Relaxed structures from a DFT study of interstitial B at the coincidence interface of Al3Sc(111) with two sheets of graphene

They can include metastable forms and reference structures, such as a clean host or a free molecule. Learned potentials proposed many of the starting structures, and made any amorphous part.

A periodic cell (81 Al, 1 B and 27 Sc atoms), relaxed in r2SCAN+rVV10:
109
Lattice="12.2402 0 0 0 12.2402 0 0 0 12.2402" pbc="T T T"
Al 6.12 2.044 0.007
Sc 4.088 4.086 0
Sc 8.153 4.087 0
Al 2.045 6.119 0.006
Al 10.196 6.121 0.006
Sc 4.089 8.151 0
Sc 8.153 8.153 -0.001
Al 6.12 10.195 0.007
B 0.001 -0.001 2.041
Al 6.121 -0.001 2.042
Al 10.167 0.001 2.042
Al 4.061 2.05 2.041
Al 8.18 2.05 2.042
Al 12.239 2.073 2.043
Al 2.051 4.059 2.042
Al 6.12 4.083 2.042
Al 10.19 4.06 2.042
Al 0.001 6.119 2.042
Al 4.085 6.118 2.042
Al 8.157 6.121 2.041
Al 2.051 8.179 2.041
Al 6.121 8.156 2.041
Al 10.19 8.18 2.041
Al 0.002 10.165 2.04
Al 4.061 10.188 2.041
Al 8.181 10.189 2.042
Al 2.074 12.238 2.04
Sc 4.085 -0.001 4.09
Sc 8.157 -0.001 4.09
Al 6.121 2.044 4.076
Al 2.061 2.06 4.124
Al 10.179 2.062 4.124
Sc 0 4.083 4.091
Sc 4.088 4.086 4.084
Sc 8.152 4.088 4.083
Al 2.045 6.118 4.077
Al 6.121 6.119 4.085
Al 10.196 6.12 4.077
Sc 0.001 8.156 4.09
Sc 4.089 8.152 4.083
Sc 8.153 8.153 4.083
Al 2.062 10.178 4.124
Al 6.121 10.195 4.076
Al 10.18 10.179 4.124
Sc -0.001 0 4.252
Al 6.121 -0.001 6.124
Al 4.09 2.046 6.126
Al 8.15 2.046 6.127
Al 2.046 4.089 6.126
Al 6.121 4.084 6.123
Al 10.193 4.091 6.126
Al 0 6.119 6.124
Al 4.085 6.12 6.123
Al 8.156 6.119 6.123
Al 2.047 8.149 6.126
Al 10.194 8.149 6.126
Al 6.121 8.155 6.123
Al 4.091 10.193 6.126
Al 8.151 10.192 6.127
Al 2.078 0 6.163
Al 10.163 -0.001 6.164
Al 0 2.077 6.163
Al 0 10.163 6.163
Sc 0.001 -0.001 8.162
Sc 4.101 0 8.161
Al 2.05 2.049 8.162
Al 6.121 2.045 8.161
Al 10.19 2.048 8.162
Sc 0 4.099 8.162
Sc 4.088 4.085 8.161
Sc 8.154 4.086 8.162
Al 2.047 6.119 8.162
Al 6.121 6.119 8.162
Al 10.194 6.12 8.161
Sc 0.001 8.14 8.161
Sc 4.088 8.153 8.161
Sc 8.153 8.153 8.162
Al 2.051 10.19 8.161
Al 6.12 10.194 8.162
Al 10.191 10.19 8.162
Sc 8.14 12.239 8.162
Al 2.078 -0.001 10.159
Al 6.12 -0.001 10.199
Al 10.163 -0.001 10.161
Al 4.09 2.046 10.197
Al 8.15 2.046 10.197
Al 0.001 2.076 10.16
Al 2.047 4.09 10.197
Al 6.121 4.084 10.201
Al 10.194 4.09 10.198
Al 0.001 6.12 10.199
Al 4.085 6.12 10.2
Al 8.156 6.119 10.2
Al 2.048 8.148 10.197
Al 10.195 8.149 10.197
Al 6.12 8.155 10.201
Al 0.001 10.162 10.16
Al 4.091 10.193 10.197
Al 8.151 10.192 10.197
Sc 0.002 -0.001 12.071
Sc 4.084 -0.001 12.233
Sc 8.156 0 12.233
Al 2.062 2.06 12.199
Al 10.18 2.061 12.199
Sc 0 4.083 12.233
Al 6.121 6.12 12.238
Sc 0.001 8.156 12.233
Al 2.062 10.177 12.199
Al 10.18 10.179 12.199

A periodic cell (81 Al, 1 B and 27 Sc atoms), relaxed in r2SCAN+rVV10:
109
Lattice="12.2402 0 0 0 12.2402 0 0 0 12.2402" pbc="T T T"
Sc 0.1 0.112 0.037
Sc 3.96 0.111 0.035
Sc 0.1 3.975 0.038
Sc 3.961 3.975 0.036
Al 6.086 6.098 0.05
Sc 8.15 8.163 0.045
Al 6.085 10.229 0.05
Sc 8.149 0.01 0.051
Al 6.103 2.043 0.054
Al 10.198 2.043 0.057
Sc 8.151 4.077 0.051
Al 2.03 6.115 0.054
Al 10.215 6.098 0.051
Sc 4.063 8.163 0.051
Sc 12.236 8.163 0.051
Al 2.03 10.211 0.055
Al 10.215 10.229 0.052
B 2.028 2.039 1.145
Al 6.083 0.011 2.077
Al 10.218 0.011 2.078
Al 8.151 2.043 2.081
Al 6.083 4.075 2.077
Al 10.218 4.075 2.078
Al 4.065 6.094 2.077
Al 8.15 6.119 2.073
Al 12.237 6.095 2.078
Al 2.03 8.163 2.081
Al 6.106 8.164 2.073
Al 10.194 8.163 2.074
Al 4.063 10.232 2.077
Al 8.151 10.208 2.073
Al 12.236 10.231 2.078
Al 2.031 0.053 2.188
Al 0.04 2.043 2.188
Al 4.019 2.041 2.187
Al 2.03 4.033 2.186
Sc 8.15 0.003 4.109
Al 6.113 2.043 4.146
Al 10.188 2.043 4.147
Sc 8.151 4.083 4.109
Al 2.031 6.125 4.146
Al 6.118 6.13 4.113
Al 10.183 6.13 4.114
Sc 4.071 8.164 4.109
Sc 8.15 8.164 4.101
Sc 12.23 8.164 4.109
Al 2.03 10.201 4.148
Al 6.118 10.196 4.114
Al 10.183 10.197 4.113
Al 2.029 2.041 4.188
Sc 4.089 4.101 4.171
Sc 12.213 4.101 4.171
Sc 4.088 12.224 4.172
Sc 12.212 12.225 4.173
Al 2.03 0.001 6.177
Al 4.074 2.043 6.176
Al 8.149 2.043 6.152
Al 12.227 2.043 6.177
Al 2.031 4.085 6.176
Al 6.131 4.098 6.161
Al 10.17 4.098 6.162
Al 4.086 6.142 6.161
Al 8.151 6.13 6.157
Al 12.213 6.142 6.162
Al 2.03 8.164 6.151
Al 6.119 8.163 6.157
Al 10.182 8.163 6.157
Al 4.086 10.185 6.162
Al 8.15 10.195 6.157
Al 12.214 10.184 6.163
Al 6.13 12.228 6.162
Al 10.17 12.228 6.162
Al 2.031 2.044 8.22
Al 6.142 2.043 8.157
Al 10.158 2.043 8.155
Sc 4.096 4.109 8.163
Sc 8.15 4.092 8.207
Sc 12.204 4.109 8.164
Al 6.12 6.132 8.205
Al 10.181 6.133 8.205
Al 2.03 6.155 8.156
Sc 4.078 8.163 8.206
Sc 8.15 8.163 8.22
Sc 12.222 8.163 8.207
Al 2.029 10.172 8.156
Al 6.119 10.194 8.205
Al 10.18 10.194 8.204
Sc 4.096 12.218 8.165
Sc 8.15 12.235 8.207
Sc 12.203 12.218 8.165
Al 4.254 2.043 10.124
Al 12.045 2.043 10.125
Al 2.03 4.268 10.125
Al 2.03 12.061 10.125
Al 8.15 2.043 10.243
Al 6.112 4.099 10.247
Al 10.188 4.1 10.248
Al 4.087 6.125 10.247
Al 12.214 6.125 10.248
Al 2.029 8.162 10.244
Al 4.087 10.201 10.247
Al 12.213 10.202 10.248
Al 6.112 12.228 10.248
Al 10.187 12.227 10.248
Al 8.149 6.124 10.257
Al 6.11 8.162 10.257
Al 10.189 8.163 10.258
Al 8.148 10.203 10.257
Al 2.031 2.046 11.367

A periodic cell (81 Al and 27 Sc atoms), relaxed in r2SCAN+rVV10:
108
Lattice="12.2402 0 0 0 12.2402 0 0 0 12.2402" pbc="T T T"
Sc 4.07 0.003 0.035
Sc 8.15 0.003 0.034
Sc 12.23 0.003 0.035
Al 2.03 2.043 0.037
Al 6.11 2.043 0.034
Al 10.19 2.043 0.034
Sc 4.07 4.083 0.034
Sc 8.15 4.083 0.034
Sc 12.23 4.083 0.034
Al 2.03 6.123 0.034
Al 6.11 6.123 0.034
Al 10.19 6.123 0.034
Sc 4.07 8.163 0.034
Sc 8.15 8.163 0.034
Sc 12.23 8.163 0.034
Al 2.03 10.203 0.034
Al 6.11 10.203 0.034
Al 10.19 10.203 0.034
Al 2.03 0.003 2.075
Al 6.11 0.003 2.074
Al 10.19 0.003 2.074
Al 4.07 2.043 2.075
Al 8.15 2.043 2.074
Al 12.23 2.043 2.075
Al 2.03 4.083 2.075
Al 6.11 4.083 2.074
Al 10.19 4.083 2.074
Al 4.07 6.123 2.074
Al 8.15 6.123 2.074
Al 12.23 6.123 2.074
Al 2.03 8.163 2.074
Al 6.11 8.163 2.074
Al 10.19 8.163 2.074
Al 4.07 10.203 2.074
Al 8.15 10.203 2.074
Al 12.23 10.203 2.074
Sc 4.07 0.003 4.114
Sc 8.15 0.003 4.114
Sc 12.23 0.003 4.114
Al 2.03 2.043 4.115
Al 6.11 2.043 4.114
Al 10.19 2.043 4.114
Sc 4.07 4.083 4.114
Sc 8.15 4.083 4.114
Sc 12.23 4.083 4.114
Al 2.03 6.123 4.114
Al 6.11 6.123 4.114
Al 10.19 6.123 4.114
Sc 4.07 8.163 4.114
Sc 8.15 8.163 4.114
Sc 12.23 8.163 4.114
Al 2.03 10.203 4.114
Al 6.11 10.203 4.114
Al 10.19 10.203 4.114
Al 2.03 0.003 6.155
Al 6.11 0.003 6.154
Al 10.19 0.003 6.154
Al 4.07 2.043 6.154
Al 8.15 2.043 6.154
Al 12.23 2.043 6.155
Al 2.03 4.083 6.154
Al 6.11 4.083 6.154
Al 10.19 4.083 6.154
Al 4.07 6.123 6.154
Al 8.15 6.123 6.154
Al 12.23 6.123 6.154
Al 2.03 8.163 6.154
Al 6.11 8.163 6.154
Al 10.19 8.163 6.154
Al 4.07 10.203 6.154
Al 8.15 10.203 6.154
Al 12.23 10.203 6.154
Sc 4.07 0.003 8.195
Sc 8.15 0.003 8.194
Sc 12.23 0.003 8.195
Al 2.03 2.043 8.195
Al 6.11 2.043 8.194
Al 10.19 2.043 8.194
Sc 4.07 4.083 8.195
Sc 8.15 4.083 8.194
Sc 12.23 4.083 8.195
Al 2.03 6.123 8.194
Al 6.11 6.123 8.194
Al 10.19 6.123 8.194
Sc 4.07 8.163 8.194
Sc 8.15 8.163 8.194
Sc 12.23 8.163 8.194
Al 2.03 10.203 8.194
Al 6.11 10.203 8.194
Al 10.19 10.203 8.194
Al 2.03 0.004 10.235
Al 6.11 0.003 10.234
Al 10.19 0.003 10.234
Al 4.069 2.043 10.235
Al 8.15 2.043 10.234
Al 12.231 2.043 10.235
Al 2.03 4.083 10.234
Al 6.11 4.083 10.234
Al 10.19 4.083 10.234
Al 4.07 6.123 10.234
Al 8.15 6.123 10.234
Al 12.23 6.123 10.234
Al 2.03 8.163 10.234
Al 6.11 8.163 10.234
Al 10.19 8.163 10.234
Al 4.07 10.203 10.234
Al 8.15 10.203 10.234
Al 12.23 10.203 10.234

A periodic cell (54 Al, 1 B, 64 C and 18 Sc atoms), relaxed in r2SCAN+rVV10 with the first 44 atoms held:
137
Lattice="8.6554 4.9972 0 -8.6554 4.9972 0 0 0 22.6063" pbc="T T T"
C -0.731 1.244 16.466
C 2.155 1.244 16.472
C -2.894 2.493 16.453
C -0.009 2.493 16.47
C 1.433 2.492 16.475
C 4.319 2.493 16.47
C -5.058 3.741 16.466
C -2.172 3.741 16.467
C -0.73 3.742 16.472
C 2.155 3.742 16.477
C 3.598 3.743 16.466
C 6.482 3.743 16.467
C -7.221 4.992 16.475
C -4.337 4.991 16.477
C -2.893 4.991 16.479
C -0.01 4.992 16.477
C 1.433 4.992 16.479
C 4.319 4.992 16.453
C 5.761 4.992 16.453
C 8.646 4.992 16.477
C -5.058 6.242 16.475
C -2.172 6.242 16.477
C -0.73 6.241 16.475
C 2.155 6.242 16.467
C 3.598 6.241 16.453
C 6.482 6.241 16.453
C -2.894 7.49 16.472
C -0.008 7.489 16.477
C 1.434 7.49 16.472
C 4.319 7.49 16.453
C -0.73 8.739 16.479
C 2.155 8.739 16.47
Al -2.2 2.061 20.087
Al 0.738 2.064 20.078
Al -6.503 4.604 20.078
Al -0.728 4.604 20.079
Al 5.04 4.607 20.087
Al -5.081 7.057 20.078
Al -2.149 7.057 20.079
Al 0.686 7.061 20.079
Al 3.625 7.058 20.087
Sc -3.615 4.575 20.22
Sc 2.155 4.575 20.22
Sc 7.925 4.575 20.22
Al -0.732 1.25 2.315
Sc 2.149 1.248 2.301
Al -5.055 3.748 2.295
Al -2.171 3.74 2.315
Al 0.704 3.738 2.307
Al 3.592 3.747 2.286
Al 6.486 3.745 2.294
Al -3.617 6.238 2.293
Sc -0.73 6.236 2.303
Al 2.155 6.241 2.286
Sc 5.043 6.244 2.299
Al 0.705 8.743 2.294
Al 3.588 2.082 4.644
Sc 2.163 4.583 4.641
Al 5.046 4.582 4.642
Al 0.711 7.066 4.645
Al 3.605 7.081 4.641
Al -2.155 2.089 4.689
Al 0.688 2.086 4.688
Al -6.512 4.583 4.653
Sc -3.632 4.586 4.667
Al -0.735 4.551 4.691
Al -2.172 7.063 4.651
Sc -0.734 9.555 4.669
Sc 5.032 2.919 6.935
Sc 2.154 7.896 6.938
Al -3.642 2.936 7.04
Al 2.156 2.982 7.03
Al -7.983 5.363 7.043
Al -2.23 5.4 7.048
Al 0.777 5.374 7.038
Al 3.617 5.422 6.997
Al 6.491 5.378 7.041
Al -5.09 5.423 7.077
Al -0.733 7.878 7.083
Sc -0.716 2.918 7.153
B 1.168 3.993 8.915
Sc 1.953 1.383 9.35
Al 3.491 3.812 9.38
Sc -0.715 6.003 9.363
Al 2.16 6.115 9.39
Sc 5.038 6.247 9.359
Al -0.793 0.788 9.457
Al -5.209 3.795 9.471
Al -2.595 3.916 9.463
Al -3.771 6.327 9.498
Al -2.206 8.584 9.485
Al 0.705 8.565 9.494
Al -0.274 3.165 10.216
C -2.036 1.435 13.146
C 0.851 1.433 13.149
C 2.292 1.435 13.135
C -4.201 2.686 13.139
C 3.014 2.686 13.132
C 4.456 2.685 13.137
C -6.364 3.934 13.15
C 2.293 3.935 13.142
C 5.178 3.933 13.135
C 6.62 3.934 13.146
C -5.641 5.182 13.142
C -4.2 5.184 13.149
C 3.013 5.184 13.137
C 4.455 5.182 13.128
C 7.342 5.183 13.148
C -3.478 6.433 13.148
C 2.292 6.433 13.147
C 5.177 6.432 13.128
C 3.013 7.681 13.144
C 0.129 0.185 13.155
C -1.318 2.685 13.163
C 0.127 2.685 13.151
C -3.479 3.935 13.155
C -2.039 3.935 13.171
C 0.852 3.937 13.155
C -1.315 5.184 13.168
C 0.128 5.186 13.163
C -2.037 6.433 13.16
C 0.85 6.434 13.159
C -1.313 7.682 13.158
C 0.128 7.682 13.162
C 0.85 8.931 13.157
Al 0.734 0.428 22.515
Al -3.615 2.882 22.517
Al 2.152 2.881 22.515
Al -5.079 5.423 22.515
Al -2.149 5.422 22.515
Al 0.689 5.421 22.515
Al 3.618 5.423 22.514
Al 6.462 5.424 22.515
Al -0.73 7.881 22.516
Sc -0.731 2.909 22.582
Sc 5.041 2.91 22.57
Sc 2.156 7.91 22.57

A periodic cell (54 Al, 1 B, 64 C and 18 Sc atoms), relaxed in r2SCAN+rVV10 with the first 44 atoms held:
137
Lattice="8.6554 4.9972 0 -8.6554 4.9972 0 0 0 22.6063" pbc="T T T"
C -0.731 1.244 16.466
C 2.155 1.244 16.472
C -2.894 2.493 16.453
C -0.009 2.493 16.47
C 1.433 2.492 16.475
C 4.319 2.493 16.47
C -5.058 3.741 16.466
C -2.172 3.741 16.467
C -0.73 3.742 16.472
C 2.155 3.742 16.477
C 3.598 3.743 16.466
C 6.482 3.743 16.467
C -7.221 4.992 16.475
C -4.337 4.991 16.477
C -2.893 4.991 16.479
C -0.01 4.992 16.477
C 1.433 4.992 16.479
C 4.319 4.992 16.453
C 5.761 4.992 16.453
C 8.646 4.992 16.477
C -5.058 6.242 16.475
C -2.172 6.242 16.477
C -0.73 6.241 16.475
C 2.155 6.242 16.467
C 3.598 6.241 16.453
C 6.482 6.241 16.453
C -2.894 7.49 16.472
C -0.008 7.489 16.477
C 1.434 7.49 16.472
C 4.319 7.49 16.453
C -0.73 8.739 16.479
C 2.155 8.739 16.47
Al -2.2 2.061 20.087
Al 0.738 2.064 20.078
Al -6.503 4.604 20.078
Al -0.728 4.604 20.079
Al 5.04 4.607 20.087
Al -5.081 7.057 20.078
Al -2.149 7.057 20.079
Al 0.686 7.061 20.079
Al 3.625 7.058 20.087
Sc -3.615 4.575 20.22
Sc 2.155 4.575 20.22
Sc 7.925 4.575 20.22
Al -0.739 1.26 2.286
Sc 2.148 1.264 2.298
Al -5.063 3.761 2.294
Al -2.188 3.762 2.294
Al 0.706 3.765 2.294
Al 3.59 3.756 2.314
Al 6.465 3.755 2.307
Al -3.626 6.262 2.314
Sc -0.745 6.261 2.301
Al 2.144 6.255 2.293
Sc 5.031 6.252 2.303
Al 0.698 8.76 2.285
Al -2.187 2.093 4.644
Al 0.706 2.107 4.641
Al -6.507 4.606 4.642
Sc 7.92 4.606 4.639
Al 0.689 7.103 4.644
Al 3.602 2.112 4.688
Sc -3.632 4.582 4.669
Al -0.755 4.607 4.654
Sc 2.125 4.608 4.666
Al 5.022 4.574 4.69
Al -2.209 7.107 4.688
Al 3.585 7.086 4.651
Sc -0.748 2.929 6.94
Sc 2.131 7.946 6.935
Al 0.714 0.454 6.996
Al 2.111 2.966 7.038
Al -5.066 5.408 7.041
Al -2.23 5.394 7.047
Al 3.522 5.43 7.044
Al 6.53 5.404 7.035
Al -0.746 8.01 7.031
Al -3.634 2.912 7.08
Al 0.662 5.453 7.079
Sc 5.037 2.948 7.153
B 6.915 4.032 8.91
Al -0.747 1.15 9.385
Sc 2.131 1.286 9.357
Sc 5.034 6.044 9.353
Sc -0.957 6.42 9.357
Al 0.588 8.845 9.382
Al -5.109 3.625 9.476
Al -2.201 3.606 9.5
Al 0.539 3.831 9.479
Al 3.15 3.955 9.457
Al -3.7 5.831 9.464
Al 1.977 6.364 9.492
Al 5.47 3.219 10.215
C 0.093 0.06 13.141
C -2.07 1.31 13.133
C 0.813 1.31 13.131
C 2.256 1.31 13.133
C -4.236 2.561 13.14
C -1.349 2.559 13.138
C 0.092 2.56 13.138
C 2.978 2.559 13.149
C -6.4 3.808 13.146
C 0.815 3.809 13.148
C 2.256 3.809 13.149
C -5.677 5.057 13.143
C 4.418 5.059 13.15
C 7.307 5.058 13.144
C 5.141 6.307 13.133
C 2.978 7.557 13.148
C 0.815 8.806 13.149
C 4.419 2.556 13.17
C -3.513 3.808 13.15
C -2.072 3.808 13.151
C 5.142 3.808 13.155
C 6.587 3.809 13.159
C -4.235 5.057 13.159
C -1.349 5.057 13.164
C 0.093 5.058 13.16
C 2.978 5.059 13.153
C -3.514 6.304 13.176
C -2.071 6.305 13.175
C 0.815 6.307 13.161
C 2.256 6.308 13.154
C -1.348 7.555 13.168
C 0.094 7.556 13.161
Al 0.728 0.436 22.513
Al -3.62 2.893 22.518
Al 2.151 2.89 22.517
Al -5.084 5.433 22.513
Al -2.156 5.434 22.515
Al 0.687 5.432 22.515
Al 3.615 5.432 22.515
Al 6.455 5.43 22.515
Al -0.738 7.887 22.516
Sc -0.734 2.922 22.57
Sc 5.034 2.918 22.582
Sc 2.151 7.918 22.57

A periodic cell (54 Al, 1 B, 64 C and 18 Sc atoms), relaxed in r2SCAN+rVV10 with the first 44 atoms held:
137
Lattice="8.6554 4.9972 0 -8.6554 4.9972 0 0 0 22.6063" pbc="T T T"
C -0.731 1.244 16.466
C 2.155 1.244 16.472
C -2.894 2.493 16.453
C -0.009 2.493 16.47
C 1.433 2.492 16.475
C 4.319 2.493 16.47
C -5.058 3.741 16.466
C -2.172 3.741 16.467
C -0.73 3.742 16.472
C 2.155 3.742 16.477
C 3.598 3.743 16.466
C 6.482 3.743 16.467
C -7.221 4.992 16.475
C -4.337 4.991 16.477
C -2.893 4.991 16.479
C -0.01 4.992 16.477
C 1.433 4.992 16.479
C 4.319 4.992 16.453
C 5.761 4.992 16.453
C 8.646 4.992 16.477
C -5.058 6.242 16.475
C -2.172 6.242 16.477
C -0.73 6.241 16.475
C 2.155 6.242 16.467
C 3.598 6.241 16.453
C 6.482 6.241 16.453
C -2.894 7.49 16.472
C -0.008 7.489 16.477
C 1.434 7.49 16.472
C 4.319 7.49 16.453
C -0.73 8.739 16.479
C 2.155 8.739 16.47
Al -2.2 2.061 20.087
Al 0.738 2.064 20.078
Al -6.503 4.604 20.078
Al -0.728 4.604 20.079
Al 5.04 4.607 20.087
Al -5.081 7.057 20.078
Al -2.149 7.057 20.079
Al 0.686 7.061 20.079
Al 3.625 7.058 20.087
Sc -3.615 4.575 20.22
Sc 2.155 4.575 20.22
Sc 7.925 4.575 20.22
Al -0.736 1.258 2.314
Sc 2.147 1.252 2.301
Al -2.172 3.745 2.315
Al 0.7 3.745 2.316
Al -5.059 3.752 2.298
Al 3.585 3.752 2.298
Al 6.481 3.753 2.298
Al -3.62 6.243 2.296
Sc -0.735 6.245 2.303
Al 2.149 6.243 2.296
Sc 5.037 6.249 2.302
Al 0.701 8.751 2.296
Al -2.164 2.097 4.684
Al 0.689 2.095 4.683
Al 3.583 2.088 4.652
Al -6.513 4.591 4.653
Sc -3.631 4.59 4.668
Al -0.737 4.565 4.685
Sc 2.155 4.591 4.669
Al 5.036 4.591 4.655
Sc 7.917 4.575 4.67
Al -2.176 7.076 4.654
Al 0.702 7.076 4.652
Al 3.599 7.085 4.653
Sc 5.032 2.921 6.944
Sc 2.144 7.918 6.943
Al -3.644 2.945 7.045
Al 2.165 2.946 7.046
Al -7.965 5.391 7.045
Al -2.213 5.425 7.047
Al 0.733 5.425 7.048
Al 6.485 5.391 7.047
Sc -0.74 2.92 7.148
Al -5.067 5.419 7.072
Al 3.587 5.418 7.073
Al -0.74 7.923 7.076
Sc 2.047 1.317 9.391
Sc -0.744 6.146 9.392
Sc 5.126 6.315 9.391
Al -0.741 0.87 9.452
Al -5.152 3.789 9.495
Al 3.667 3.791 9.492
Al -2.515 3.948 9.455
Al 1.031 3.948 9.458
Al -3.699 6.312 9.506
Al 2.218 6.31 9.504
Al -2.195 8.662 9.502
Al 0.712 8.665 9.497
B -0.743 2.917 9.788
C 0.211 0.227 13.132
C -1.951 1.478 13.125
C 0.931 1.477 13.124
C 2.375 1.477 13.116
C -4.117 2.727 13.121
C -1.231 2.726 13.136
C 0.21 2.727 13.137
C 3.097 2.727 13.123
C 4.539 2.726 13.128
C -6.281 3.975 13.134
C -3.394 3.975 13.128
C -1.953 3.974 13.135
C 0.932 3.974 13.137
C 2.374 3.976 13.132
C 5.261 3.974 13.127
C 6.702 3.975 13.134
C -5.558 5.223 13.123
C -4.116 5.225 13.128
C -1.231 5.224 13.134
C 0.211 5.224 13.138
C 3.096 5.224 13.129
C 4.538 5.224 13.119
C 7.424 5.224 13.13
C -3.395 6.474 13.13
C -1.953 6.474 13.135
C 0.933 6.474 13.143
C 2.375 6.474 13.136
C 5.261 6.474 13.111
C -1.231 7.723 13.14
C 0.211 7.723 13.145
C 3.096 7.723 13.132
C 0.933 8.972 13.139
Al 0.731 0.432 22.516
Al -3.616 2.885 22.52
Al 2.149 2.885 22.519
Al -5.081 5.425 22.517
Al -2.15 5.426 22.516
Al 0.687 5.424 22.517
Al 3.615 5.426 22.517
Al 6.46 5.428 22.517
Al -0.733 7.885 22.518
Sc -0.732 2.914 22.584
Sc 5.037 2.914 22.573
Sc 2.153 7.912 22.573

A periodic cell (54 Al, 1 B, 64 C and 18 Sc atoms), relaxed in r2SCAN+rVV10 with the first 44 atoms held:
137
Lattice="8.6554 4.9972 0 -8.6554 4.9972 0 0 0 22.6063" pbc="T T T"
C -0.731 1.244 16.466
C 2.155 1.244 16.472
C -2.894 2.493 16.453
C -0.009 2.493 16.47
C 1.433 2.492 16.475
C 4.319 2.493 16.47
C -5.058 3.741 16.466
C -2.172 3.741 16.467
C -0.73 3.742 16.472
C 2.155 3.742 16.477
C 3.598 3.743 16.466
C 6.482 3.743 16.467
C -7.221 4.992 16.475
C -4.337 4.991 16.477
C -2.893 4.991 16.479
C -0.01 4.992 16.477
C 1.433 4.992 16.479
C 4.319 4.992 16.453
C 5.761 4.992 16.453
C 8.646 4.992 16.477
C -5.058 6.242 16.475
C -2.172 6.242 16.477
C -0.73 6.241 16.475
C 2.155 6.242 16.467
C 3.598 6.241 16.453
C 6.482 6.241 16.453
C -2.894 7.49 16.472
C -0.008 7.489 16.477
C 1.434 7.49 16.472
C 4.319 7.49 16.453
C -0.73 8.739 16.479
C 2.155 8.739 16.47
Al -2.2 2.061 20.087
Al 0.738 2.064 20.078
Al -6.503 4.604 20.078
Al -0.728 4.604 20.079
Al 5.04 4.607 20.087
Al -5.081 7.057 20.078
Al -2.149 7.057 20.079
Al 0.686 7.061 20.079
Al 3.625 7.058 20.087
Sc -3.615 4.575 20.22
Sc 2.155 4.575 20.22
Sc 7.925 4.575 20.22
Al -0.737 1.263 2.307
Sc 2.144 1.257 2.302
Al -5.062 3.756 2.296
Al -2.176 3.751 2.315
Al 0.702 3.75 2.316
Al 3.585 3.756 2.295
Al 6.479 3.753 2.287
Al -3.623 6.246 2.292
Sc -0.736 6.246 2.3
Al 2.15 6.247 2.293
Sc 5.038 6.254 2.303
Al 0.701 8.751 2.287
Al -6.518 4.594 4.646
Al 5.039 4.594 4.649
Sc 7.915 4.578 4.644
Al -2.181 7.079 4.641
Al 0.703 7.079 4.64
Al -2.161 2.107 4.689
Al 0.684 2.106 4.688
Al 3.579 2.096 4.652
Sc -3.64 4.598 4.667
Al -0.739 4.567 4.69
Sc 2.16 4.6 4.668
Al 3.598 7.093 4.652
Sc 5.042 2.929 6.939
Sc 2.13 7.926 6.938
Al 0.637 0.39 7.037
Al -3.647 2.98 7.045
Al 2.164 2.98 7.047
Al -2.218 5.432 7.041
Al 0.732 5.432 7.042
Al 6.534 5.387 7.04
Al -0.742 7.902 7.002
Al -5.095 5.443 7.082
Al 3.611 5.441 7.081
Sc -0.742 2.909 7.153
B -0.738 0.745 8.924
Sc 1.922 1.369 9.36
Al 6.581 3.82 9.396
Sc -0.746 6.258 9.361
Sc 5.239 6.368 9.361
Al 0.586 8.817 9.393
Al -5.226 3.854 9.497
Al 3.734 3.855 9.494
Al -2.555 4.04 9.458
Al 1.062 4.041 9.46
Al -3.749 6.367 9.483
Al 2.261 6.364 9.483
Al -0.747 2.412 10.217
C -2.048 1.253 13.14
C 0.84 1.254 13.143
C -4.211 2.506 13.137
C -1.326 2.507 13.15
C 3.003 2.506 13.142
C -6.374 3.754 13.144
C -3.489 3.756 13.15
C 5.166 3.754 13.14
C -8.538 5.002 13.141
C -5.652 5.003 13.139
C -4.211 5.004 13.147
C 3.002 5.004 13.149
C 4.444 5.003 13.136
C 7.33 5.002 13.14
C -6.373 6.253 13.135
C -3.489 6.253 13.146
C 5.165 6.253 13.129
C -4.211 7.503 13.142
C -1.325 7.503 13.147
C 3.003 7.503 13.143
C -2.048 8.751 13.14
C 0.839 8.751 13.144
C 0.12 2.507 13.158
C -2.049 3.758 13.164
C 0.841 3.757 13.169
C 2.281 3.756 13.156
C -1.326 5.005 13.162
C 0.118 5.004 13.166
C -2.048 6.254 13.152
C 0.839 6.253 13.157
C 2.281 6.253 13.151
C 0.117 7.502 13.151
Al 0.731 0.434 22.515
Al -3.617 2.888 22.519
Al 2.149 2.888 22.518
Al -5.083 5.426 22.515
Al -2.151 5.428 22.514
Al 0.686 5.426 22.514
Al 3.615 5.427 22.516
Al 6.459 5.429 22.515
Al -0.734 7.886 22.516
Sc -0.733 2.918 22.583
Sc 5.037 2.915 22.571
Sc 2.152 7.912 22.571
